Relaxed structures from a DFT study of the basal 30° Shockley partial in AlN (P63mc)

They can include metastable forms and reference structures, such as a clean host or a free molecule. Learned potentials proposed many of the starting structures, and made any amorphous part.

A clean dipole's atoms and cell (144 Al and 144 N atoms, net moment 2 μB), relaxed in r2SCAN:
288
Lattice="16.652 -14.9966 0.7418 15.7337 14.9966 -0.8447 0 0 6.2138" pbc="T T T"
Al 22.251 7.802 -0.369
Al 13.299 5.282 -0.253
Al 18.693 5.303 -0.262
N 13.282 7.187 -0.262
N 18.682 7.193 -0.288
Al 11.48 7.772 -0.308
Al 16.888 7.79 -0.256
N 11.493 9.683 -0.288
Al 18.696 10.292 -0.264
Al 16.96 2.801 -0.177
N 16.913 4.697 -0.231
N 16.9 9.683 -0.237
Al 13.307 10.269 -0.24
N 13.347 12.171 -0.179
N 18.735 12.183 -0.219
Al 16.962 12.782 -0.172
N 11.765 -0.305 0.022
Al 13.508 0.303 -0.036
Al 11.836 -2.202 0.149
Al 22.638 -2.212 0.147
N 22.701 -5.268 0.212
N 8.314 -2.885 0.349
Al 8.312 -4.744 0.378
Al 24.505 -4.673 0.364
N 6.52 -5.322 0.496
N 24.482 -2.729 0.456
Al 6.569 -2.221 0.535
Al 28.213 -2.227 0.557
N 6.634 -0.328 0.709
N 28.353 -0.317 0.714
Al 31.939 0.304 0.707
N 1.319 -0.307 0.783
Al 4.899 0.308 0.778
Al 26.614 0.326 0.81
N 5.048 2.218 0.94
N 26.694 2.222 0.942
Al 3.263 2.83 0.922
Al 8.773 2.726 1.071
Al 24.946 2.897 1.085
N 8.77 4.662 1.094
N 24.948 4.761 1.098
Al 10.574 5.264 1.225
Al 21.362 5.332 1.224
N 10.561 7.186 1.238
N 21.36 7.206 1.194
Al 8.764 7.792 1.153
N 10.618 2.185 1.303
N 21.439 2.21 1.271
Al 19.631 2.807 1.339
N 14.216 4.7 1.309
N 19.594 4.699 1.291
Al 16.006 5.294 1.318
N 15.99 7.191 1.299
Al 14.19 7.778 1.295
Al 19.57 7.804 1.26
N 14.204 9.679 1.313
N 19.58 9.688 1.281
Al 16.009 10.279 1.321
Al 21.528 0.311 1.406
N 16.078 2.203 1.383
Al 14.263 2.8 1.372
N 16.051 12.176 1.373
Al 14.27 12.77 1.39
N 14.424 -0.293 1.532
N 19.783 -0.305 1.485
Al 10.809 0.276 1.541
Al 16.189 0.301 1.494
N 16.313 -2.795 1.618
Al 14.506 -2.193 1.636
Al 19.899 -2.211 1.624
N 16.302 -12.786 1.655
Al 14.529 -12.172 1.699
N 14.566 -10.281 1.745
N 19.962 -10.266 1.707
Al 16.363 -9.675 1.711
Al 21.779 -9.688 1.748
N 16.376 -7.782 1.716
Al 14.583 -7.183 1.744
Al 19.983 -7.188 1.726
N 14.572 -5.293 1.722
N 19.974 -5.283 1.699
Al 16.355 -4.692 1.684
N 10.994 -2.847 1.724
N 21.727 -2.78 1.703
Al 11.005 -9.66 1.834
N 11.01 -7.787 1.82
N 21.784 -7.777 1.778
Al 11 -4.72 1.799
Al 21.772 -4.693 1.752
Al 9.214 -7.197 1.918
N 9.218 -5.327 1.922
N 25.42 -5.275 1.919
Al 9.197 -2.288 1.885
N 9.192 -0.451 1.914
Al 27.246 -4.722 2.008
Al 5.64 -4.707 2.061
N 5.667 -2.826 2.09
N 27.274 -2.818 2.087
Al 25.484 -2.208 2.064
Al 3.905 -2.207 2.184
N 31.029 -0.317 2.245
N 3.985 -0.303 2.315
Al 2.227 0.313 2.35
Al 7.579 0.276 2.301
Al 29.268 0.302 2.286
N 25.741 -0.325 2.374
N 29.358 2.205 2.403
Al 24.101 0.498 2.458
N 2.339 2.222 2.462
Al 5.997 2.809 2.517
Al 27.598 2.839 2.492
N 7.79 2.175 2.579
N 6.032 4.715 2.561
Al 7.858 5.266 2.646
N 24.047 7.214 2.636
N 24.075 2.33 2.679
Al 24.048 5.343 2.662
N 7.85 7.195 2.692
Al 22.252 7.803 2.738
Al 22.275 2.866 2.811
N 11.501 4.689 2.793
N 22.263 4.74 2.773
Al 18.692 5.303 2.844
N 13.282 7.187 2.846
N 18.682 7.193 2.818
Al 11.479 7.772 2.801
N 11.493 9.683 2.823
Al 18.696 10.292 2.843
N 13.37 2.209 2.929
N 18.763 2.197 2.902
Al 11.536 2.779 2.862
Al 16.958 2.801 2.929
N 16.912 4.698 2.875
Al 13.299 5.282 2.854
Al 16.887 7.79 2.851
N 16.9 9.683 2.87
Al 13.307 10.269 2.868
N 13.346 12.171 2.93
N 18.735 12.183 2.888
Al 16.961 12.782 2.935
N 22.514 -0.279 2.995
Al 18.862 0.298 3.02
N 11.765 -0.305 3.13
N 17.098 -0.3 3.06
Al 13.508 0.303 3.071
Al 17.21 -12.169 3.216
N 17.263 -5.288 3.242
Al 19.054 -4.698 3.243
N 13.641 -2.799 3.203
N 19.006 -2.797 3.179
Al 17.192 -2.202 3.163
N 17.255 -10.273 3.26
Al 13.681 -9.675 3.306
Al 19.061 -9.676 3.262
N 13.693 -7.79 3.303
N 19.073 -7.776 3.277
Al 17.274 -7.185 3.268
Al 22.704 -7.195 3.339
N 11.899 -5.313 3.349
N 22.701 -5.276 3.318
Al 13.67 -4.69 3.275
Al 11.836 -2.202 3.256
Al 22.657 -2.198 3.26
N 11.887 -10.276 3.377
Al 11.903 -7.188 3.364
Al 8.312 -4.744 3.485
Al 24.504 -4.681 3.472
N 8.314 -2.885 3.456
N 6.521 -5.322 3.603
N 24.483 -2.747 3.561
Al 6.569 -2.22 3.642
Al 28.213 -2.222 3.666
N 6.634 -0.328 3.816
N 28.366 -0.314 3.831
Al 31.938 0.304 3.812
N 1.318 -0.307 3.889
Al 4.899 0.308 3.885
Al 26.627 0.332 3.926
N 5.049 2.218 4.047
Al 3.263 2.83 4.029
N 26.702 2.225 4.052
Al 8.773 2.726 4.178
Al 24.96 2.905 4.202
N 8.77 4.662 4.202
N 24.953 4.769 4.208
Al 10.574 5.263 4.332
Al 21.361 5.333 4.328
N 10.56 7.184 4.346
N 21.36 7.206 4.299
Al 8.764 7.791 4.261
N 10.618 2.185 4.41
N 21.424 2.214 4.374
Al 19.625 2.809 4.443
N 14.216 4.7 4.416
N 19.591 4.701 4.397
Al 16.006 5.293 4.425
N 15.99 7.19 4.406
Al 14.191 7.778 4.402
Al 19.57 7.803 4.367
N 14.206 9.679 4.419
N 19.579 9.688 4.388
Al 16.009 10.279 4.428
Al 21.532 0.321 4.503
N 16.08 2.203 4.491
Al 14.264 2.8 4.479
N 16.052 12.176 4.48
Al 14.271 12.77 4.496
N 14.425 -0.293 4.64
N 19.783 -0.303 4.58
Al 10.809 0.276 4.648
Al 16.189 0.301 4.602
N 16.313 -2.795 4.725
Al 14.506 -2.193 4.743
Al 19.902 -2.209 4.726
N 16.3 -12.786 4.761
Al 14.528 -12.172 4.805
N 19.962 -10.266 4.814
Al 16.362 -9.676 4.818
N 16.376 -7.782 4.824
Al 19.982 -7.19 4.833
N 14.572 -5.293 4.829
N 19.973 -5.285 4.806
Al 16.355 -4.692 4.791
N 10.994 -2.848 4.831
N 21.726 -2.791 4.799
N 14.565 -10.282 4.852
Al 11.008 -9.657 4.942
Al 21.779 -9.687 4.855
N 11.012 -7.785 4.927
N 21.785 -7.776 4.886
Al 14.582 -7.183 4.85
Al 11 -4.721 4.906
Al 21.771 -4.698 4.854
Al 9.215 -7.198 5.025
N 9.218 -5.327 5.029
N 25.418 -5.277 5.028
Al 9.197 -2.289 4.992
N 9.192 -0.451 5.021
Al 27.24 -4.714 5.115
Al 5.64 -4.707 5.168
N 5.667 -2.826 5.197
N 27.258 -2.803 5.194
Al 25.463 -2.182 5.156
Al 3.905 -2.207 5.291
N 3.985 -0.303 5.422
N 25.653 -0.279 5.422
N 31.034 -0.317 5.354
Al 7.579 0.276 5.409
Al 29.275 0.303 5.394
Al 2.226 0.313 5.456
N 29.362 2.206 5.513
N 2.339 2.222 5.569
Al 5.997 2.809 5.624
Al 27.602 2.838 5.6
N 7.79 2.174 5.686
N 24.05 2.333 5.742
N 6.032 4.714 5.668
N 24.046 7.215 5.744
Al 7.858 5.266 5.753
Al 24.045 5.345 5.768
N 7.849 7.194 5.8
Al 22.261 2.875 5.904
N 11.501 4.689 5.9
N 22.258 4.745 5.879
Al 24.075 0.499 5.977
N 13.369 2.209 6.036
N 18.767 2.196 6.011
Al 11.535 2.779 5.969
N 22.43 -0.31 6.066
Al 18.869 0.296 6.125
N 17.102 -0.3 6.167
Al 17.21 -12.169 6.322
N 17.264 -5.287 6.349
Al 19.055 -4.697 6.349
N 13.64 -2.8 6.31
N 19.009 -2.795 6.285
Al 17.194 -2.201 6.27
N 17.255 -10.273 6.367
Al 13.682 -9.675 6.414
Al 19.061 -9.676 6.369
N 13.694 -7.79 6.41
N 19.073 -7.776 6.385
Al 17.274 -7.185 6.375
Al 22.705 -7.192 6.446
Al 13.67 -4.69 6.382
N 11.888 -10.276 6.485
Al 11.903 -7.188 6.471
N 11.899 -5.313 6.457

A clean dipole's atoms and cell (142 Al and 142 N atoms, net moment 4 μB), relaxed in r2SCAN:
284
Lattice="16.5185 -14.9467 0.5672 15.7786 14.9467 -0.7384 0 0 6.2138" pbc="T T T"
Al 23.139 7.749 -0.409
Al 19.566 5.278 -0.269
N 8.782 7.158 -0.316
N 19.556 7.171 -0.301
Al 19.573 10.227 -0.286
N 14.241 2.193 -0.154
Al 12.436 2.778 -0.173
Al 17.829 2.787 -0.176
N 12.396 4.676 -0.233
N 17.78 4.684 -0.221
Al 14.193 5.272 -0.212
N 14.176 7.17 -0.224
Al 12.383 7.769 -0.243
Al 17.765 7.754 -0.246
N 17.782 9.646 -0.225
N 12.395 9.671 -0.224
Al 14.202 10.258 -0.197
Al 17.859 12.725 -0.157
N 17.947 -0.29 -0.078
Al 14.335 0.297 -0.069
Al 19.738 0.308 -0.104
N 14.256 12.151 -0.133
N 19.852 -2.775 0.02
Al 12.658 -2.195 0.044
N 12.544 -0.298 -0.036
Al 8.879 0.213 0.003
N 23.508 -5.272 0.14
N 9.136 -2.823 0.139
Al 23.49 -2.161 0.107
Al 9.145 -4.725 0.204
N 7.364 -5.301 0.321
Al 25.302 -4.647 0.27
N 25.295 -2.729 0.346
Al 7.369 -2.252 0.283
Al 28.986 -2.171 0.439
N 3.851 -2.831 0.484
N 29.166 -0.277 0.596
Al 27.39 0.4 0.639
N 2.242 -0.324 0.742
Al 5.894 0.21 0.7
Al 0.466 0.304 0.778
N 27.577 2.257 0.875
N 6.046 2.103 1.007
Al 4.243 2.762 0.96
Al 25.796 2.831 1.061
N 25.834 4.753 1.068
Al 6.087 5.249 1.089
N 9.692 4.642 1.241
Al 22.242 5.295 1.203
N 22.239 7.187 1.156
Al 9.684 7.776 1.247
Al 20.449 7.753 1.245
N 22.283 2.244 1.263
Al 9.715 2.737 1.313
Al 20.501 2.805 1.332
N 15.093 4.681 1.346
N 20.457 4.7 1.284
Al 11.49 5.264 1.311
Al 16.884 5.271 1.331
N 11.476 7.169 1.306
N 16.869 7.166 1.31
Al 15.078 7.761 1.33
N 20.463 9.645 1.257
Al 16.894 10.241 1.336
Al 11.498 10.278 1.33
Al 22.444 0.378 1.422
N 11.528 2.18 1.384
N 16.939 2.195 1.386
Al 15.14 2.784 1.394
N 15.094 9.656 1.352
N 16.956 12.133 1.389
Al 15.175 12.743 1.433
N 17.128 -12.744 1.493
Al 15.348 -12.118 1.53
N 15.246 -0.29 1.492
N 20.647 -0.277 1.462
Al 11.629 0.285 1.508
Al 17.038 0.299 1.467
N 20.802 -10.288 1.589
N 15.405 -10.228 1.598
Al 17.2 -9.647 1.577
N 17.214 -7.753 1.604
Al 15.42 -7.152 1.62
Al 20.81 -7.179 1.633
N 15.404 -5.258 1.613
N 20.798 -5.279 1.621
Al 17.195 -4.672 1.594
N 11.782 -2.79 1.61
N 17.146 -2.777 1.553
Al 15.344 -2.187 1.558
Al 20.76 -2.173 1.572
N 9.84 -0.33 1.569
Al 11.829 -9.624 1.685
N 22.606 -7.791 1.696
N 11.844 -7.734 1.681
Al 11.82 -4.688 1.668
Al 22.594 -4.671 1.682
N 22.567 -2.778 1.653
Al 9.996 -2.223 1.674
Al 10.043 -7.184 1.769
N 10.04 -5.285 1.754
N 26.207 -5.258 1.826
N 6.506 -2.836 1.849
Al 6.473 -4.739 1.88
Al 26.234 -2.141 1.934
N 28.049 -2.767 1.97
Al 4.738 -2.244 2.038
N 31.849 -0.304 2.141
N 4.934 -0.361 2.236
N 26.633 -0.314 2.18
Al 30.077 0.331 2.171
Al 3.159 0.282 2.314
Al 28.457 2.856 2.427
N 3.312 2.175 2.492
N 24.934 2.39 2.624
Al 6.986 2.718 2.609
N 6.988 4.628 2.644
Al 24.927 5.285 2.629
Al 23.139 7.749 2.698
Al 23.167 2.83 2.797
N 23.13 4.736 2.754
Al 8.787 5.248 2.779
Al 19.566 5.278 2.838
N 8.782 7.158 2.791
N 19.556 7.171 2.805
Al 19.573 10.227 2.821
N 8.783 2.119 2.864
N 19.622 2.204 2.898
Al 12.436 2.778 2.934
Al 17.829 2.787 2.931
N 12.396 4.676 2.873
N 17.78 4.684 2.886
Al 14.193 5.272 2.895
N 14.176 7.17 2.883
Al 12.383 7.769 2.864
Al 17.765 7.754 2.861
N 17.782 9.646 2.882
N 12.395 9.671 2.883
Al 14.202 10.258 2.91
N 17.947 -0.29 3.029
N 23.199 -0.311 2.985
Al 14.335 0.297 3.038
Al 19.738 0.308 3.003
N 14.241 2.193 2.953
N 14.256 12.151 2.974
Al 17.859 12.725 2.95
N 14.45 -12.721 3.076
Al 18.04 -12.142 3.059
N 18.095 -10.25 3.124
Al 19.9 -9.676 3.145
N 14.456 -2.776 3.119
N 19.852 -2.775 3.127
Al 18.044 -2.186 3.101
N 12.544 -0.298 3.071
Al 8.879 0.213 3.11
N 12.728 -10.207 3.226
Al 14.513 -9.629 3.16
N 19.907 -7.777 3.181
N 14.528 -7.738 3.176
Al 12.732 -7.154 3.228
Al 18.114 -7.165 3.159
N 12.719 -5.261 3.22
N 18.099 -5.267 3.151
N 23.508 -5.272 3.247
Al 14.503 -4.671 3.167
Al 19.894 -4.673 3.166
N 9.136 -2.823 3.246
Al 12.658 -2.195 3.151
Al 23.49 -2.161 3.214
N 9.151 -7.756 3.334
Al 23.509 -7.178 3.259
Al 9.145 -4.725 3.311
N 7.364 -5.301 3.428
Al 25.302 -4.647 3.377
Al 7.369 -2.252 3.39
N 25.295 -2.729 3.453
Al 28.986 -2.171 3.545
N 3.851 -2.831 3.591
N 29.166 -0.277 3.703
Al 27.39 0.4 3.746
N 2.242 -0.324 3.848
Al 5.894 0.21 3.807
Al 0.466 0.304 3.885
N 27.577 2.257 3.981
N 6.046 2.103 4.114
Al 4.243 2.762 4.067
Al 25.796 2.831 4.168
N 25.834 4.753 4.174
Al 6.087 5.249 4.196
N 9.692 4.642 4.348
Al 22.242 5.295 4.31
N 22.239 7.187 4.263
N 22.283 2.244 4.37
Al 9.715 2.737 4.42
Al 20.501 2.805 4.439
N 20.457 4.7 4.391
Al 11.49 5.264 4.417
Al 16.884 5.271 4.438
N 11.476 7.169 4.413
N 16.869 7.166 4.417
Al 9.684 7.776 4.354
Al 15.078 7.761 4.437
Al 20.449 7.753 4.352
N 20.463 9.645 4.364
Al 16.894 10.241 4.443
Al 11.498 10.278 4.437
Al 22.443 0.378 4.529
N 11.528 2.18 4.491
N 16.939 2.195 4.493
Al 15.14 2.784 4.501
N 15.093 4.681 4.453
N 15.094 9.656 4.459
N 16.956 12.133 4.496
Al 15.175 12.743 4.54
N 17.128 -12.744 4.6
Al 15.348 -12.118 4.637
N 15.246 -0.29 4.599
N 20.647 -0.277 4.569
Al 11.629 0.285 4.615
Al 17.038 0.299 4.573
N 20.802 -10.288 4.696
N 15.405 -10.228 4.705
Al 17.2 -9.647 4.684
N 17.214 -7.753 4.711
Al 15.42 -7.152 4.727
Al 20.81 -7.179 4.74
N 15.404 -5.258 4.72
N 20.798 -5.279 4.728
Al 17.195 -4.672 4.701
N 11.782 -2.79 4.717
N 17.146 -2.777 4.66
Al 15.344 -2.187 4.665
Al 20.76 -2.173 4.679
N 9.84 -0.33 4.676
Al 11.829 -9.624 4.792
N 22.606 -7.791 4.803
N 11.844 -7.734 4.788
Al 11.82 -4.688 4.775
Al 22.594 -4.671 4.789
N 22.567 -2.778 4.76
Al 9.996 -2.223 4.781
Al 10.043 -7.184 4.876
N 10.04 -5.285 4.861
N 26.207 -5.258 4.933
Al 6.473 -4.739 4.987
N 6.506 -2.836 4.956
Al 26.235 -2.141 5.041
N 28.049 -2.768 5.077
Al 4.738 -2.244 5.144
N 31.849 -0.304 5.248
N 4.934 -0.361 5.343
N 26.634 -0.314 5.287
Al 30.077 0.331 5.278
Al 3.159 0.282 5.421
Al 28.457 2.856 5.534
N 3.312 2.175 5.599
N 24.934 2.39 5.731
Al 6.986 2.718 5.716
Al 24.927 5.285 5.736
N 6.988 4.628 5.751
Al 23.167 2.83 5.904
N 23.13 4.736 5.861
Al 8.787 5.248 5.886
N 8.783 2.119 5.971
N 19.622 2.204 6.005
N 23.199 -0.311 6.091
N 14.45 -12.721 6.183
Al 18.04 -12.142 6.166
N 18.095 -10.25 6.231
N 14.456 -2.776 6.226
Al 18.044 -2.186 6.208
N 12.727 -10.207 6.333
Al 19.9 -9.676 6.252
Al 14.513 -9.629 6.267
N 19.907 -7.777 6.288
N 14.528 -7.738 6.283
Al 12.732 -7.154 6.335
Al 18.114 -7.165 6.266
N 12.719 -5.261 6.327
N 18.099 -5.267 6.258
Al 14.503 -4.671 6.274
Al 19.894 -4.673 6.273
N 9.151 -7.756 6.441
Al 23.509 -7.178 6.366

The stacking fault alone (6 Al and 6 N atoms), relaxed in r2SCAN:
12
Lattice="2.6907 0 1.5535 -0.8969 15.0014 -1.5535 0 0 3.1069" pbc="T T T"
Al -0.449 10.294 0.777
N -0.449 12.188 0.777
Al 2.242 0.302 2.33
N 2.242 2.208 2.33
Al 0.448 2.817 2.33
N 0.448 4.711 2.33
Al 2.242 5.309 2.33
N 2.242 7.203 2.33
Al 0.448 7.802 2.33
N 0.448 9.695 2.33
Al 0.448 12.787 2.33
N 0.448 14.693 2.33

A clean dipole's atoms and cell (144 Al and 144 N atoms, net moment 2 μB), relaxed in r2SCAN:
288
Lattice="16.5739 -14.9892 0.5999 15.8193 14.9892 -0.7003 0 0 6.2138" pbc="T T T"
Al 23.203 7.79 -0.363
N 8.806 7.193 -0.29
N 19.623 7.167 -0.262
Al 12.5 2.805 -0.156
Al 17.888 2.786 -0.156
N 12.458 4.709 -0.209
N 17.85 4.681 -0.193
Al 14.254 5.29 -0.184
Al 19.63 5.282 -0.238
N 14.236 7.19 -0.19
Al 12.437 7.784 -0.209
Al 17.833 7.775 -0.209
N 12.449 9.689 -0.183
N 17.843 9.664 -0.182
Al 14.262 10.271 -0.155
Al 19.638 10.266 -0.236
Al 14.407 0.305 -0.052
N 14.314 2.208 -0.135
N 14.305 12.17 -0.082
Al 17.913 12.768 -0.105
N 12.637 -0.285 -0.023
Al 9.026 0.279 -0.014
N 9.185 -2.845 0.148
Al 12.699 -2.185 0.061
Al 23.543 -2.209 0.131
N 23.578 -5.288 0.178
Al 9.179 -4.719 0.218
N 7.395 -5.329 0.336
Al 25.382 -4.684 0.338
Al 7.39 -2.291 0.301
N 7.406 -0.453 0.335
N 25.367 -2.749 0.432
N 3.855 -2.84 0.503
Al 29.098 -2.215 0.529
N 29.266 -0.308 0.723
Al 5.796 0.268 0.739
N 2.198 -0.318 0.753
Al 0.445 0.303 0.801
Al 27.531 0.336 0.824
N 6.023 2.165 1.039
N 27.629 2.228 0.968
Al 4.232 2.795 0.987
Al 25.888 2.904 1.113
N 25.894 4.768 1.119
Al 6.098 5.255 1.109
Al 22.3 5.32 1.235
N 22.307 7.194 1.2
N 22.35 2.203 1.278
Al 9.769 2.783 1.325
Al 20.552 2.793 1.349
N 9.741 4.695 1.263
N 20.531 4.684 1.313
Al 11.539 5.29 1.336
N 11.52 7.201 1.338
N 16.937 7.176 1.347
Al 9.718 7.79 1.275
Al 20.51 7.774 1.285
N 20.518 9.65 1.307
Al 22.436 0.308 1.39
N 11.601 2.216 1.398
N 17.01 2.19 1.406
Al 15.204 2.797 1.414
N 15.161 4.695 1.373
Al 16.951 5.283 1.361
Al 15.143 7.779 1.365
N 15.156 9.675 1.393
Al 11.544 10.285 1.37
Al 16.959 10.269 1.38
N 17.003 12.162 1.44
N 17.15 -12.779 1.548
N 15.313 -0.295 1.51
N 20.683 -0.317 1.461
Al 11.724 0.309 1.519
Al 17.09 0.289 1.483
Al 15.231 12.768 1.485
Al 15.378 -12.161 1.586
N 15.423 -10.268 1.643
N 20.846 -10.29 1.639
Al 17.229 -9.678 1.623
N 17.241 -7.781 1.642
N 15.437 -5.283 1.641
Al 17.228 -4.7 1.623
N 11.831 -2.79 1.627
N 17.188 -2.801 1.576
Al 15.383 -2.195 1.58
Al 20.789 -2.224 1.59
N 9.977 -0.299 1.569
Al 11.862 -9.641 1.72
N 11.872 -7.764 1.71
N 22.665 -7.808 1.743
Al 15.447 -7.177 1.655
Al 20.862 -7.215 1.674
N 20.852 -5.304 1.653
Al 11.849 -4.68 1.689
Al 22.65 -4.711 1.714
N 22.611 -2.802 1.669
Al 10.028 -2.198 1.681
Al 10.074 -7.182 1.785
N 10.078 -5.307 1.768
N 26.297 -5.273 1.894
Al 6.49 -4.75 1.898
N 6.504 -2.89 1.872
Al 26.349 -2.18 2.029
N 28.142 -2.795 2.055
Al 4.759 -2.232 2.057
N 4.846 -0.34 2.249
N 31.93 -0.315 2.238
N 26.554 -0.278 2.317
Al 3.115 0.295 2.327
Al 30.179 0.309 2.289
N 3.282 2.203 2.516
Al 28.531 2.844 2.518
Al 7.007 2.72 2.638
N 24.975 2.331 2.654
N 7.011 4.657 2.665
Al 24.987 5.341 2.678
Al 23.202 7.789 2.744
Al 23.188 2.867 2.809
N 23.198 4.738 2.786
Al 8.816 5.267 2.802
N 8.805 7.192 2.818
N 19.624 7.167 2.845
N 23.332 -0.319 2.949
Al 24.978 0.494 2.878
N 8.85 2.189 2.872
N 19.692 2.18 2.917
N 12.458 4.709 2.898
N 17.851 4.68 2.915
Al 14.254 5.29 2.923
Al 19.632 5.282 2.869
N 14.236 7.191 2.917
Al 12.437 7.784 2.896
Al 17.833 7.775 2.898
N 12.449 9.69 2.92
N 17.843 9.664 2.925
Al 19.638 10.266 2.871
N 18 -0.312 3.045
Al 19.772 0.28 3.009
N 14.314 2.208 2.972
Al 12.499 2.805 2.951
Al 17.89 2.785 2.952
Al 14.263 10.271 2.951
N 14.305 12.17 3.022
Al 17.913 12.768 3.002
N 14.471 -12.777 3.135
Al 18.075 -12.171 3.115
N 14.502 -2.787 3.141
N 19.892 -2.809 3.148
Al 18.078 -2.214 3.124
N 12.637 -0.285 3.084
Al 9.026 0.279 3.092
Al 14.406 0.305 3.054
N 18.124 -10.274 3.172
Al 14.538 -9.662 3.205
Al 19.941 -9.699 3.193
N 14.55 -7.772 3.212
N 19.946 -7.794 3.222
Al 18.148 -7.196 3.197
N 12.751 -5.277 3.242
N 18.137 -5.295 3.181
Al 14.534 -4.682 3.193
Al 19.935 -4.715 3.196
Al 12.699 -2.185 3.168
Al 23.525 -2.222 3.231
N 12.741 -10.261 3.264
N 9.179 -7.777 3.349
Al 12.76 -7.163 3.257
Al 23.579 -7.208 3.306
N 23.578 -5.281 3.286
Al 9.179 -4.719 3.325
N 9.185 -2.845 3.255
N 7.395 -5.33 3.443
Al 25.383 -4.676 3.443
Al 7.39 -2.291 3.408
N 7.406 -0.453 3.441
N 25.366 -2.731 3.541
N 3.855 -2.84 3.61
Al 29.098 -2.22 3.634
N 29.254 -0.312 3.819
Al 5.796 0.268 3.846
N 2.199 -0.318 3.861
Al 0.447 0.303 3.909
Al 27.519 0.33 3.923
N 6.023 2.165 4.146
N 27.62 2.225 4.071
Al 4.232 2.795 4.094
Al 25.873 2.897 4.211
N 25.888 4.761 4.223
Al 6.098 5.255 4.215
Al 22.302 5.32 4.345
N 22.307 7.193 4.309
N 22.364 2.199 4.389
Al 9.77 2.783 4.432
N 9.742 4.695 4.37
N 20.534 4.682 4.421
Al 11.54 5.291 4.443
N 11.521 7.203 4.444
Al 9.718 7.79 4.381
Al 20.51 7.775 4.393
N 20.518 9.65 4.414
Al 22.433 0.298 4.507
N 11.601 2.216 4.505
N 17.009 2.189 4.512
Al 15.204 2.797 4.521
Al 20.559 2.79 4.458
N 15.16 4.695 4.48
Al 16.95 5.283 4.467
N 16.936 7.177 4.453
Al 15.143 7.779 4.472
N 15.154 9.675 4.5
Al 11.55 10.276 4.476
Al 16.959 10.269 4.487
N 17.002 12.162 4.547
N 15.313 -0.295 4.616
N 20.684 -0.318 4.579
Al 11.724 0.309 4.626
Al 17.09 0.289 4.589
Al 15.229 12.767 4.592
N 17.151 -12.779 4.656
Al 15.38 -12.161 4.694
N 20.845 -10.291 4.746
Al 17.229 -9.678 4.73
N 17.241 -7.781 4.749
N 15.437 -5.283 4.748
Al 17.228 -4.7 4.729
N 11.831 -2.79 4.734
N 17.188 -2.801 4.682
Al 15.383 -2.195 4.686
Al 20.787 -2.226 4.701
N 9.977 -0.299 4.676
N 15.424 -10.268 4.75
Al 11.859 -9.644 4.826
N 11.87 -7.766 4.817
N 22.665 -7.808 4.849
Al 15.447 -7.177 4.762
Al 20.863 -7.214 4.781
N 20.853 -5.302 4.76
Al 11.849 -4.68 4.796
Al 22.651 -4.706 4.825
N 22.612 -2.792 4.786
Al 10.028 -2.198 4.788
Al 10.073 -7.181 4.892
N 10.078 -5.307 4.875
N 26.298 -5.271 4.999
Al 6.49 -4.75 5.005
N 6.504 -2.89 4.979
N 28.157 -2.812 5.162
Al 4.759 -2.231 5.164
Al 26.37 -2.207 5.151
N 31.926 -0.315 5.342
N 4.847 -0.34 5.356
Al 3.115 0.295 5.434
Al 30.172 0.309 5.395
N 26.642 -0.325 5.483
Al 25.003 0.493 5.572
N 3.282 2.203 5.624
Al 28.527 2.845 5.624
Al 7.007 2.72 5.745
N 25 2.324 5.804
N 7.011 4.658 5.772
Al 24.989 5.34 5.787
Al 23.202 2.857 5.929
N 23.203 4.731 5.894
Al 8.816 5.267 5.909
N 8.85 2.189 5.979
N 19.689 2.181 6.021
N 23.412 -0.289 6.093
Al 19.765 0.282 6.118
N 14.468 -12.777 6.239
Al 18.075 -12.171 6.223
N 14.502 -2.787 6.248
Al 18.077 -2.215 6.231
N 17.995 -0.312 6.152
N 18.124 -10.274 6.279
Al 14.537 -9.662 6.311
Al 19.941 -9.699 6.3
N 14.55 -7.772 6.318
N 19.946 -7.794 6.329
Al 18.148 -7.196 6.304
N 12.751 -5.277 6.348
N 18.137 -5.296 6.288
Al 14.534 -4.682 6.3
Al 19.934 -4.716 6.304
N 19.889 -2.811 6.255
N 12.74 -10.26 6.37
Al 12.759 -7.163 6.363
Al 23.579 -7.211 6.412
N 9.179 -7.778 6.456
